Relaxed point defects in K4Na2Si6O15 (C2/c)

Each is one defect in a periodic cell, named by the atoms that it adds and removes. Nearby atoms may have rearranged, and its site needn't be the most stable one. Unless it was free, the lattice is the bulk crystal's, which may come from another functional.

One O vacancy (K16Na8O59Si24, charge +2), loosely relaxed in r2SCAN:
107
Lattice="9.8793 -3.6644 -0.0207 -3.9663 3.6644 -11.2016 0 14.6578 0" pbc="T T T"
Si 2.914 8.167 -11.207
Si 2.955 15.5 -11.18
O 0.544 3.435 -10.954
O 0.512 10.709 -11.014
O 4.897 12.416 -11.012
O 2.907 2.325 -10.464
O 2.869 9.628 -10.458
Na -3.178 8.195 -10.306
O 2.387 12.162 -10.077
Na -3.023 15.263 -10.109
Si 3.861 5.557 -10.022
O 3.521 7.171 -10.029
O 3.492 14.497 -9.975
O 2.388 4.85 -9.929
O -1.897 10.014 -9.929
Si 1.724 10.667 -9.896
Si 3.85 12.877 -9.935
O -1.8 17.217 -9.91
K 6.095 0.591 -9.785
Si 1.765 3.326 -9.841
K -0.126 6.02 -9.489
K 6.141 8.25 -9.383
K -0.061 13.399 -9.425
O 4.695 5.314 -8.635
O 1.318 2.978 -8.377
O 1.261 10.396 -8.422
O 4.434 12.644 -8.424
O -2.37 14.03 -8.291
K -0.883 1.979 -7.514
O 7.06 1.97 -7.502
K 2.695 8.265 -7.498
K 2.724 0.884 -7.43
K -1.038 9.717 -7.423
Si 4.944 5.514 -7.041
O 0.655 6.543 -7.044
O 5.347 -0.102 -6.915
O 5.437 7.073 -6.863
Si 4.941 12.896 -6.907
O 0.752 13.895 -6.942
O 6.332 4.598 -6.815
Si 7.039 10.632 -6.841
Na 1.881 11.696 -6.652
O 6.371 12.139 -6.671
Na 1.765 4.26 -6.584
Si 6.446 0.902 -6.35
Si 6.93 3.201 -6.372
O 5.909 9.576 -6.274
O 3.804 5.067 -6.064
O 3.869 12.553 -5.823
O -1.619 14.356 -5.697
O 7.636 0.127 -5.635
Si 0.015 6.62 -5.617
O -1.557 7.183 -5.63
Si 5.992 8.051 -5.636
Si -0.036 13.901 -5.584
O 7.584 7.651 -5.52
O 5.947 2.217 -5.429
O 2.138 9.747 -5.382
O 2.26 2.22 -5.158
O -0.04 5.146 -4.879
O 0.024 12.431 -4.838
O -0.326 2.552 -4.666
Na 4.181 10.355 -4.728
Na 4.062 3.297 -4.647
O -0.413 9.868 -4.585
O 0.77 7.569 -4.517
Si -1.088 3.965 -4.423
Si 1.075 9.204 -4.364
Si -1.102 11.34 -4.35
O 0.631 14.851 -4.399
O 5.173 7.967 -4.302
Si 1.057 1.782 -4.248
K 3.181 6.418 -3.717
K 7.049 12.315 -3.738
K 6.891 5.358 -3.621
K 2.873 13.369 -3.626
O 8.158 0.477 -3.023
O 8.251 7.867 -2.904
O 4.725 11.465 -2.851
O 4.686 4.33 -2.825
O 1.496 9.394 -2.807
O 1.243 2.031 -2.64
K -0.268 6.493 -2.032
K -0.243 13.683 -1.937
K 5.95 8.676 -1.842
K 6.138 1.44 -1.679
Si 4.151 4.05 -1.377
Si 4.196 11.337 -1.376
O 3.495 2.539 -1.269
O 7.759 4.554 -1.307
Si 1.982 9.195 -1.264
Si 1.992 1.886 -1.194
O 7.878 11.877 -1.231
Na 8.899 -0.661 -1.149
O 2.285 7.569 -1.142
O 3.462 9.896 -1.088
O 2.257 0.263 -1.029
Na 8.796 6.729 -0.99
O 3.116 12.517 -0.991
O 3.002 5.113 -0.885
O 5.325 3.984 -0.214
O 0.942 9.733 -0.216
O 5.373 11.354 -0.227
O 8.66 1.381 -0.056
Si 2.997 -0.823 -0.015
O 1.127 2.519 -0.03
Si 2.935 6.528 -0.036

One O vacancy (K16Na8O59Si24), relaxed in r2SCAN:
107
Lattice="9.8793 -3.6644 -0.0207 -3.9663 3.6644 -11.2016 0 14.6578 0" pbc="T T T"
O 4.77 4.941 -11.155
Si 2.949 15.488 -11.165
O 4.868 12.323 -11.07
O 0.536 3.421 -10.963
O 0.518 10.712 -10.979
O 2.849 9.57 -10.452
O 2.847 2.256 -10.349
O 3.556 7.122 -10.055
Na -3.033 15.289 -10.103
O -1.895 2.681 -9.983
Si 3.899 5.503 -9.973
Na -3.148 7.958 -9.989
O -1.879 9.91 -9.952
O 2.418 12.122 -10.027
O 3.553 14.459 -10.017
O 2.412 4.812 -9.893
Si 1.736 10.632 -9.868
Si 3.896 12.838 -9.946
Si 1.719 3.32 -9.806
K -0.209 6.106 -9.457
K 6.19 8.173 -9.377
K -0.034 13.409 -9.406
K 6.144 0.852 -9.308
O 4.71 5.33 -8.559
O 4.528 12.619 -8.461
O 1.201 3.014 -8.357
O 1.266 10.339 -8.4
O -2.377 13.999 -8.312
O -2.506 6.66 -8.189
K -1.13 2.335 -7.465
K 2.712 8.203 -7.486
K 2.755 0.97 -7.435
K -1.029 9.485 -7.445
Si 4.932 5.575 -6.953
O 0.653 6.619 -7.013
O 0.849 13.84 -6.954
Si 7.075 10.638 -6.853
Si 4.942 12.858 -6.896
O 5.289 -0.187 -6.785
O 5.368 7.171 -6.845
Si 6.951 3.262 -6.718
O 6.406 12.128 -6.673
Na 1.707 4.322 -6.572
Na 1.851 11.605 -6.596
O 6.299 4.772 -6.527
O 5.954 9.611 -6.224
O 5.818 2.25 -6.084
O 3.698 5.19 -6.06
O 3.863 12.328 -5.883
O -1.547 14.376 -5.758
O 7.537 0.346 -5.558
Si -0.07 6.59 -5.619
O -1.659 7.025 -5.634
Si 5.992 8.082 -5.609
Si 0.025 13.903 -5.619
O 7.58 7.649 -5.523
Si 5.869 0.676 -5.419
O 2.14 9.62 -5.338
O 2.171 2.351 -5.206
O 0.015 5.09 -4.931
O 0.03 12.439 -4.856
Na 4.129 3.285 -4.816
O -0.44 2.54 -4.664
Na 4.165 10.332 -4.695
O -0.411 9.881 -4.594
O 0.639 7.533 -4.456
O 0.677 14.878 -4.45
Si -1.134 4.017 -4.426
Si -1.099 11.354 -4.366
Si 0.999 1.838 -4.294
O 5.182 8.007 -4.266
Si 1.032 9.14 -4.336
K 7.014 5.141 -3.753
K 7.016 12.341 -3.772
K 3.17 6.412 -3.736
K 3.183 13.625 -3.718
O 8.285 0.557 -2.956
O 4.728 4.284 -2.913
O 8.274 7.899 -2.915
O 1.432 9.343 -2.77
O 4.722 11.491 -2.836
O 1.217 2.048 -2.683
K -0.215 6.39 -1.941
K -0.23 13.751 -1.903
K 5.979 8.617 -1.809
K 6.081 1.29 -1.735
Si 4.201 4.018 -1.458
Si 4.193 11.323 -1.367
Si 2.001 1.856 -1.259
O 3.491 2.541 -1.329
O 7.828 4.558 -1.303
Na 8.994 -0.676 -1.157
O 2.342 0.237 -1.184
Si 1.986 9.167 -1.248
O 7.816 11.948 -1.249
Na 8.852 6.687 -1.063
O 2.295 7.546 -1.118
O 3.47 9.866 -1.126
O 3.099 5.123 -0.96
O 3.102 12.472 -0.935
O 5.379 3.92 -0.299
O 0.978 9.719 -0.177
O 5.373 11.3 -0.214
Si 2.974 -0.8 -0.056
O 1.129 2.402 -0.068
Si 6.916 4.458 -0.026
Si 2.96 6.481 -0.041

One O vacancy (K16Na8O59Si24, charge +1, atomic moments summing to 0.5 μB), relaxed in r2SCAN:
107
Lattice="9.8793 -3.6644 -0.0207 -3.9663 3.6644 -11.2016 0 14.6578 0" pbc="T T T"
O 4.731 4.935 -11.184
Si 2.96 8.138 -11.215
O 4.851 12.313 -11.06
Si 2.965 15.484 -11.134
O 0.548 3.433 -10.953
O 0.509 10.709 -10.972
O 2.841 9.571 -10.421
O 2.839 2.248 -10.315
O 3.561 7.122 -10.051
Na -3.038 15.3 -10.101
O -1.886 2.672 -9.997
Si 3.903 5.506 -9.971
Na -3.168 7.962 -10
O -1.906 9.919 -9.976
O 2.402 12.12 -9.991
O 3.555 14.448 -9.984
O 2.418 4.813 -9.859
Si 1.719 10.627 -9.851
Si 3.882 12.823 -9.933
Si 1.718 3.325 -9.784
K -0.243 6.115 -9.458
K 6.14 0.829 -9.43
K 6.177 8.21 -9.371
K -0.091 13.38 -9.436
O 4.753 5.333 -8.576
O 4.539 12.599 -8.45
O 1.232 10.334 -8.388
O 1.19 3.021 -8.34
O -2.387 14.072 -8.279
O -2.596 6.621 -8.16
K 2.708 0.957 -7.483
K -1.061 2.142 -7.534
K 2.692 8.205 -7.48
K -1.071 9.541 -7.458
Si 4.911 5.604 -6.968
O 0.614 6.636 -7.016
O 0.787 13.889 -6.991
O 5.386 7.182 -6.853
Si 4.9 12.807 -6.883
O 5.226 -0.197 -6.771
Si 7.055 10.654 -6.814
Si 6.939 3.301 -6.692
Na 1.676 4.353 -6.602
Na 1.801 11.582 -6.589
O 6.374 12.145 -6.594
O 6.244 4.767 -6.475
O 5.932 9.619 -6.217
O 3.648 5.251 -6.106
O 5.825 2.25 -5.993
O 3.802 12.341 -5.871
O -1.572 14.373 -5.711
O 7.596 0.285 -5.647
Si 6.016 0.669 -5.641
Si -0.08 6.615 -5.611
O -1.677 7.035 -5.619
Si 5.999 8.087 -5.608
Si 0.009 13.914 -5.629
O 7.593 7.679 -5.534
O 2.156 9.62 -5.306
O 2.247 2.296 -5.206
O 0.001 5.112 -4.916
O 0.062 12.438 -4.89
Na 4.097 3.405 -4.833
O -0.371 2.546 -4.708
Na 4.183 10.303 -4.666
O -0.411 9.891 -4.62
Si -1.094 3.987 -4.451
O 0.682 14.869 -4.453
O 0.628 7.545 -4.447
Si -1.082 11.37 -4.381
Si 1.052 1.817 -4.306
O 5.205 7.996 -4.258
Si 1.026 9.152 -4.325
K 7.019 5.207 -3.713
K 3.171 6.453 -3.73
K 7.107 12.271 -3.706
K 2.947 13.397 -3.669
O 8.184 0.49 -3.031
O 4.735 4.31 -2.924
O 8.31 7.923 -2.925
O 1.39 9.366 -2.75
O 4.76 11.522 -2.847
O 1.243 2.052 -2.698
K -0.221 6.404 -1.943
K -0.228 13.748 -1.867
K 6.001 8.568 -1.783
K 6.131 1.307 -1.601
Si 4.215 4.028 -1.468
O 3.527 2.534 -1.359
Si 4.231 11.322 -1.38
Si 2.034 1.859 -1.276
O 7.852 4.586 -1.281
Si 2.007 9.174 -1.252
Na 9.011 -0.677 -1.17
O 2.363 0.235 -1.194
O 3.5 9.864 -1.18
O 7.866 11.957 -1.193
Na 8.909 6.691 -1.076
O 2.306 7.549 -1.141
O 3.1 5.116 -0.962
O 3.14 12.472 -0.94
O 5.397 3.927 -0.314
O 5.403 11.279 -0.224
Si 2.994 -0.801 -0.062
O 1.168 2.423 -0.088
Si 2.954 6.48 -0.053
O 1.04 9.734 -0.147

One O vacancy (K16Na8O59Si24, charge +2), loosely relaxed in HSE06:
107
Lattice="9.8793 -3.6644 -0.0207 -3.9663 3.6644 -11.2016 0 14.6578 0" pbc="T T T"
Si 2.909 8.16 -11.202
Si 2.952 15.495 -11.172
O 0.546 3.435 -10.955
O 0.512 10.717 -10.997
O 4.901 12.41 -11.005
O 2.897 2.31 -10.447
O 2.86 9.615 -10.448
Na -3.173 8.183 -10.308
O 2.401 12.148 -10.068
Na -3.016 15.259 -10.114
Si 3.857 5.551 -10.024
O 3.516 7.162 -10.032
O 3.49 14.485 -9.976
O 2.394 4.835 -9.923
O -1.896 10.014 -9.932
Si 1.727 10.662 -9.888
Si 3.856 12.871 -9.931
O -1.803 17.229 -9.93
K 6.098 0.599 -9.781
Si 1.761 3.319 -9.839
K -0.112 6.034 -9.469
K 6.152 8.258 -9.391
K -0.049 13.412 -9.407
O 4.692 5.319 -8.64
O 1.306 2.969 -8.381
O 1.262 10.395 -8.417
O 4.442 12.645 -8.423
O -2.365 14.029 -8.291
K -0.899 1.998 -7.538
O 7.066 1.961 -7.504
K 2.678 8.267 -7.492
K 2.718 0.893 -7.419
K -1.031 9.742 -7.443
Si 4.944 5.51 -7.05
O 0.646 6.55 -7.03
O 5.353 -0.108 -6.912
O 5.452 7.061 -6.867
Si 4.943 12.894 -6.908
O 0.748 13.904 -6.928
O 6.322 4.582 -6.84
Si 7.041 10.628 -6.845
O 6.363 12.126 -6.669
Na 1.767 4.254 -6.596
Na 1.885 11.696 -6.648
Si 6.452 0.895 -6.353
Si 6.931 3.194 -6.389
O 5.917 9.564 -6.29
O 3.807 5.063 -6.077
O 3.868 12.565 -5.827
O -1.625 14.356 -5.7
O 7.636 0.124 -5.628
Si 0.002 6.623 -5.608
O -1.566 7.187 -5.634
Si 5.999 8.046 -5.646
Si -0.044 13.906 -5.577
O 7.588 7.648 -5.522
O 5.951 2.209 -5.444
O 2.14 9.74 -5.371
O 2.265 2.201 -5.14
O -0.053 5.153 -4.869
O 0.012 12.438 -4.833
O -0.32 2.562 -4.658
Na 4.179 10.357 -4.716
Na 4.051 3.301 -4.642
O -0.409 9.877 -4.578
O 0.759 7.577 -4.516
Si -1.091 3.967 -4.418
Si 1.072 9.205 -4.359
Si -1.106 11.342 -4.35
O 0.617 14.854 -4.391
O 5.178 7.971 -4.317
Si 1.053 1.78 -4.241
K 3.192 6.431 -3.737
K 7.049 12.301 -3.713
K 6.904 5.351 -3.603
K 2.897 13.393 -3.638
O 8.149 0.479 -3.023
O 8.242 7.875 -2.91
O 4.729 11.479 -2.853
O 4.688 4.345 -2.824
O 1.493 9.382 -2.805
O 1.239 2.026 -2.637
K -0.28 6.497 -2.01
K 5.931 8.662 -1.867
K -0.266 13.681 -1.922
K 6.125 1.424 -1.695
Si 4.153 4.058 -1.379
Si 4.2 11.345 -1.382
O 3.491 2.552 -1.285
O 7.752 4.556 -1.298
Si 1.986 9.197 -1.266
Si 1.997 1.889 -1.2
O 7.874 11.88 -1.218
Na 8.901 -0.661 -1.144
O 2.299 7.577 -1.134
O 3.456 9.912 -1.097
O 2.271 0.271 -1.04
Na 8.802 6.727 -1.005
O 3.129 12.529 -1.002
O 3.015 5.121 -0.877
O 5.325 3.976 -0.22
O 0.943 9.726 -0.223
O 5.376 11.346 -0.236
Si 3.001 -0.816 -0.026
O 8.667 1.382 -0.049
O 1.133 2.505 -0.03
Si 2.941 6.532 -0.031

One O vacancy (K16Na8O59Si24, charge +1, atomic moments summing to 0.5 μB), loosely relaxed in HSE06:
107
Lattice="9.8793 -3.6644 -0.0207 -3.9663 3.6644 -11.2016 0 14.6578 0" pbc="T T T"
O 4.735 4.936 -11.175
Si 2.952 8.13 -11.21
O 4.85 12.315 -11.051
Si 2.959 15.476 -11.129
O 0.511 10.716 -10.965
O 0.547 3.435 -10.949
O 2.83 9.557 -10.414
O 2.827 2.234 -10.31
O 3.556 7.113 -10.053
Na -3.039 15.298 -10.101
O -1.886 2.677 -10.018
Si 3.899 5.5 -9.97
Na -3.158 7.965 -10.006
O -1.901 9.93 -9.983
O 2.41 12.105 -9.98
O 3.553 14.439 -9.985
O 2.423 4.798 -9.854
Si 3.881 12.818 -9.927
Si 1.716 3.317 -9.783
Si 1.717 10.619 -9.846
K 6.155 0.842 -9.432
K -0.235 6.133 -9.431
K 6.191 8.219 -9.376
K -0.078 13.393 -9.411
O 4.751 5.336 -8.579
O 4.548 12.604 -8.451
O 1.228 10.324 -8.389
O 1.185 3.013 -8.342
O -2.382 14.065 -8.28
O -2.591 6.623 -8.162
K -1.069 2.157 -7.557
K 2.7 0.956 -7.473
K 2.678 8.208 -7.469
K -1.066 9.559 -7.482
Si 4.913 5.602 -6.973
O 0.607 6.638 -6.997
O 0.789 13.901 -6.972
O 5.394 7.174 -6.857
Si 4.906 12.805 -6.885
O 5.239 -0.205 -6.767
Si 7.057 10.646 -6.82
Si 6.938 3.295 -6.699
Na 1.679 4.35 -6.608
Na 1.805 11.58 -6.598
O 6.372 12.132 -6.601
O 6.237 4.755 -6.482
O 5.94 9.608 -6.226
O 3.649 5.25 -6.117
O 5.833 2.24 -6.001
O 3.803 12.35 -5.88
O -1.577 14.375 -5.714
O 7.596 0.281 -5.638
Si 6.021 0.664 -5.64
Si -0.095 6.617 -5.6
O -1.689 7.038 -5.619
Si 6.009 8.081 -5.617
Si 0 13.917 -5.621
O 7.598 7.672 -5.537
O 2.154 9.616 -5.3
O 2.251 2.286 -5.196
O -0.013 5.118 -4.904
O 0.052 12.444 -4.884
Na 4.092 3.408 -4.827
O -0.366 2.556 -4.702
Na 4.175 10.308 -4.665
O -0.406 9.9 -4.616
O 0.672 14.877 -4.451
Si -1.1 3.99 -4.443
O 0.616 7.552 -4.446
Si -1.086 11.372 -4.381
Si 1.051 1.82 -4.304
O 5.209 7.995 -4.274
Si 1.024 9.154 -4.322
K 7.019 5.199 -3.696
K 3.193 6.461 -3.746
K 7.101 12.257 -3.686
K 2.973 13.409 -3.686
O 8.181 0.494 -3.026
O 4.739 4.313 -2.922
O 8.308 7.93 -2.929
O 4.761 11.534 -2.849
O 1.237 2.044 -2.697
O 1.385 9.362 -2.749
K -0.239 6.408 -1.922
K 5.991 8.556 -1.809
K -0.25 13.735 -1.846
K 6.122 1.291 -1.618
Si 4.217 4.034 -1.47
O 3.525 2.545 -1.37
Si 4.233 11.327 -1.386
Si 2.04 1.863 -1.282
O 7.844 4.588 -1.271
Si 2.008 9.177 -1.256
Na 9.01 -0.674 -1.167
O 2.366 0.242 -1.197
O 3.493 9.876 -1.19
O 7.864 11.955 -1.18
Na 8.913 6.693 -1.08
O 2.316 7.557 -1.138
O 3.114 5.129 -0.965
O 3.151 12.481 -0.952
O 5.394 3.92 -0.316
O 1.041 9.73 -0.153
O 5.403 11.273 -0.233
Si 3 -0.797 -0.073
O 1.169 2.417 -0.098
Si 2.961 6.487 -0.054

One O vacancy (K16Na8O59Si24), loosely relaxed in HSE06:
107
Lattice="9.8793 -3.6644 -0.0207 -3.9663 3.6644 -11.2016 0 14.6578 0" pbc="T T T"
Si 2.946 15.482 -11.158
O 4.771 4.945 -11.148
O 4.869 12.329 -11.061
O 0.538 3.426 -10.959
O 0.519 10.719 -10.971
O 2.841 9.559 -10.442
O 2.834 2.246 -10.345
O 3.552 7.112 -10.059
Na -3.033 15.288 -10.101
O -1.89 2.682 -9.996
Si 3.896 5.497 -9.969
Na -3.143 7.956 -9.995
O -1.878 9.924 -9.965
O 2.426 12.112 -10.015
O 3.551 14.45 -10.019
O 2.417 4.798 -9.888
Si 1.738 10.628 -9.865
Si 3.898 12.834 -9.938
Si 1.715 3.314 -9.802
K -0.205 6.119 -9.431
K 6.198 8.185 -9.376
K -0.024 13.427 -9.38
K 6.155 0.86 -9.309
O 4.711 5.333 -8.559
O 4.538 12.625 -8.458
O 1.196 3.007 -8.356
O 1.261 10.333 -8.403
O -2.372 13.991 -8.313
O -2.505 6.655 -8.191
K -1.136 2.344 -7.48
K 2.702 8.205 -7.475
K -1.033 9.503 -7.469
K 2.746 0.967 -7.424
Si 4.934 5.569 -6.956
O 0.647 6.627 -6.998
Si 7.076 10.631 -6.859
Si 4.949 12.858 -6.895
O 0.846 13.848 -6.942
O 5.3 -0.192 -6.775
O 5.377 7.16 -6.845
Si 6.946 3.25 -6.725
O 6.404 12.115 -6.676
Na 1.708 4.32 -6.576
Na 1.855 11.604 -6.602
O 6.291 4.756 -6.531
O 5.963 9.6 -6.232
O 5.825 2.233 -6.086
O 3.699 5.186 -6.071
O 3.865 12.333 -5.891
O -1.552 14.376 -5.762
O 7.532 0.341 -5.552
Si -0.085 6.594 -5.613
O -1.67 7.028 -5.639
Si 6.001 8.076 -5.617
Si 0.017 13.909 -5.614
O 7.585 7.644 -5.523
Si 5.868 0.668 -5.405
O 2.135 9.615 -5.33
O 2.171 2.344 -5.197
O -0.001 5.098 -4.924
O 0.021 12.448 -4.853
Na 4.126 3.28 -4.806
O -0.437 2.553 -4.658
Na 4.156 10.334 -4.692
O -0.409 9.892 -4.591
O 0.624 7.541 -4.458
Si -1.143 4.021 -4.421
Si -1.102 11.359 -4.364
O 0.668 14.884 -4.449
Si 0.995 1.841 -4.293
O 5.188 8.007 -4.28
Si 1.026 9.143 -4.333
K 3.191 6.418 -3.756
K 7.015 12.338 -3.756
K 7.016 5.13 -3.737
K 3.22 13.635 -3.745
O 8.28 0.562 -2.955
O 4.73 4.29 -2.908
O 8.273 7.908 -2.916
O 1.428 9.34 -2.769
O 4.729 11.497 -2.837
O 1.219 2.041 -2.684
K -0.238 6.388 -1.928
K -0.245 13.742 -1.881
K 6.07 1.269 -1.784
K 5.971 8.603 -1.833
Si 4.202 4.023 -1.457
Si 4.199 11.327 -1.372
Si 2.006 1.857 -1.265
O 3.488 2.55 -1.338
O 7.822 4.561 -1.292
Si 1.989 9.171 -1.252
Na 8.988 -0.674 -1.156
O 2.351 0.241 -1.185
O 7.815 11.946 -1.237
Na 8.857 6.693 -1.063
O 2.304 7.554 -1.118
O 3.465 9.878 -1.133
O 3.109 5.135 -0.964
O 3.121 12.483 -0.943
O 5.379 3.916 -0.302
O 0.98 9.713 -0.182
O 5.377 11.291 -0.224
Si 2.983 -0.796 -0.061
O 1.127 2.395 -0.081
Si 6.91 4.454 -0.019
Si 2.968 6.488 -0.046
